Relaxed surfaces of W2C (Pnnm)

Miller indices refer to the conventional cell with roughly a = 5.2 Å, b = 4.7 Å, c = 3.0 Å. A slab's termination, or an adsorbate's site, needn't be the most stable one. Unless it was free, the lattice is the bulk crystal's, which may come from another functional.

A (011) slab (10 C and 20 W atoms), relaxed in r2SCAN:
30
Lattice="5.2718 0 0 0 5.5725 0 0 0 26.1158" pbc="T T F"
W 1.755 0.953 7.692
W 0.88 3.739 7.692
C 5.177 0.011 7.765
C 2.731 2.797 7.765
W 4.434 1.813 8.548
W 3.474 4.599 8.548
W 1.765 2.615 9.921
W 0.871 5.401 9.921
C 5.238 1.656 10.494
C 2.67 4.442 10.494
W 3.486 0.686 11.152
W 4.422 3.472 11.152
W 0.832 1.421 12.451
W 1.804 4.207 12.451
C 2.636 0.49 13.058
C 0 3.276 13.058
W 3.468 2.345 13.665
W 4.44 5.131 13.665
W 1.786 0.293 14.964
W 0.85 3.08 14.964
C 2.602 2.11 15.622
C 0.034 4.897 15.622
W 4.401 1.151 16.195
W 3.507 3.937 16.195
W 1.798 1.953 17.568
W 0.838 4.74 17.568
W 3.516 0.027 18.423
C 0.095 0.969 18.351
W 4.391 2.813 18.423
C 2.541 3.755 18.351

A (111) slab (10 C and 20 W atoms), relaxed in r2SCAN with the first 12 atoms held:
30
Lattice="5.5725 0 0 1.638 5.8512 0 0 0 25.2635" pbc="T T F"
W 1.84 1.018 10.613
W 2.584 3.964 10.57
C 0 0 10.801
W 4.626 1.887 11.032
W 5.371 4.833 10.988
C 2.786 2.375 11.945
W 0.946 2.863 12.857
W 1.84 5.768 12.901
C 5.573 4.75 13.088
W 2.988 0.785 13.319
W 3.733 3.732 13.276
C 1.148 1.273 14.232
C 6.057 4.584 7.564
C 1.55 1.1 8.259
W 4.316 5.15 8.424
W 3.408 2.001 8.596
W 5.33 0.148 8.7
W 6.229 2.987 8.716
C 4.425 3.488 9.656
W 4.903 1.776 15.162
W 5.773 4.735 15.198
C 3.956 3.662 15.395
W 2.091 2.608 15.605
W 3.042 5.567 15.651
C 5.093 0.193 16.574
W 3.205 0.743 17.329
W 4.194 3.529 17.426
W 0.502 1.66 17.657
W 1.262 4.289 17.654
C 2.406 2.56 18.002

A (110) slab (8 C and 16 W atoms), relaxed in r2SCAN:
24
Lattice="3.0212 0 0 0 7.051 0 0 0 28.1696" pbc="T T F"
W 1.511 6.89 7.597
W 0 2.121 8.588
C 1.511 3.593 8.632
C 0 0.016 8.894
W 0 4.934 9.164
W 1.511 0.246 10.366
W 1.511 2.931 10.829
W 0 5.188 11.979
C 0 3.113 12.314
C 1.511 6.617 12.357
W 0 1.017 12.676
W 1.511 3.281 13.774
W 1.511 6.047 14.395
W 0 1.26 15.494
C 1.511 2.711 15.813
C 0 6.216 15.856
W 0 4.141 16.191
W 1.511 6.397 17.34
W 1.511 2.031 17.804
W 0 4.395 19.006
C 0 2.261 19.276
C 1.511 5.735 19.538
W 0 0.157 19.581
W 1.511 2.439 20.572

A (210) slab (20 C and 40 W atoms), relaxed in r2SCAN:
60
Lattice="6.0425 0 0 0 10.7467 0 0 0 26.2248" pbc="T T F"
C 0 10.744 7.65
C 1.516 7.451 8.371
C 4.527 7.451 8.371
W 1.539 3.401 8.491
W 4.503 3.401 8.491
W 0 8.912 8.495
W 1.593 0.681 8.645
W 4.45 0.681 8.645
W 3.021 8.887 8.644
W 0 6.017 8.735
W 3.021 6.002 8.742
C 0 4.086 9.626
C 3.021 4.1 9.668
W 1.51 7.506 10.633
W 4.533 7.506 10.633
C 1.508 0.741 10.742
C 4.534 0.741 10.742
W 0 2.213 10.681
W 3.021 2.235 10.741
W 0 9.995 10.939
W 3.021 10.01 10.948
W 1.5 4.759 11
W 4.543 4.759 11
C 0 8.177 11.973
C 3.021 8.173 11.984
W 1.514 0.856 12.928
W 4.529 0.856 12.928
W 0 6.29 12.951
W 3.021 6.294 12.97
C 1.511 4.827 13.112
C 4.532 4.827 13.112
W 0 3.361 13.254
W 3.021 3.365 13.273
W 1.507 8.799 13.297
W 4.535 8.799 13.297
C 0 1.482 14.241
C 3.021 1.478 14.251
W 1.521 4.896 15.224
W 4.521 4.896 15.224
W 0 10.392 15.277
W 3.021 10.407 15.285
W 0 7.42 15.483
W 3.021 7.442 15.544
C 1.513 8.914 15.483
C 4.53 8.914 15.483
W 1.511 2.149 15.592
W 4.531 2.149 15.592
C 0 5.555 16.557
C 3.021 5.569 16.599
W 3.021 3.638 17.49
W 0 3.653 17.482
W 0 0.768 17.581
W 1.428 8.973 17.58
W 4.614 8.973 17.58
W 3.021 0.743 17.729
W 1.482 6.253 17.734
W 4.561 6.253 17.734
C 1.506 2.204 17.854
C 4.537 2.204 17.854
C 3.021 9.658 18.574
